Relaxed crystal structures

Ag2GaTe3 (Cc), relaxed in r2SCAN+rVV10:
{"group": "Cc", "cell": {"a": 7.631, "b": 13.36, "c": 7.499, "beta": 108.67}, "sites": [["Ag", "4a", 0, 0.0848, 0], ["Ag", "4a", 0.005, 0.2547, 0.501], ["Ga", "4a", 0.0148, 0.418, 0.0111], ["Te", "4a", 0.374, 0.4149, 0.1175], ["Te", "4a", 0.383, 0.0772, 0.1372], ["Te", "4a", 0.3828, 0.2429, 0.618]]}

Cs2Ga6Ge3Te14 (P-3m1), relaxed in r2SCAN+rVV10:
{"group": "P-3m1", "cell": {"a": 8.272, "c": 14.318}, "sites": [["Cs", "2d", "1/3", "2/3", 0.3641], ["Ga", "6i", 0.162, 0.838, 0.8055], ["Ge", "1a", 0, 0, 0], ["Ge", "2c", 0, 0, 0.4151], ["Te", "2d", "1/3", "2/3", 0.8788], ["Te", "6i", 0.1726, 0.8274, 0.1206], ["Te", "6i", 0.1756, 0.8244, 0.6241]]}
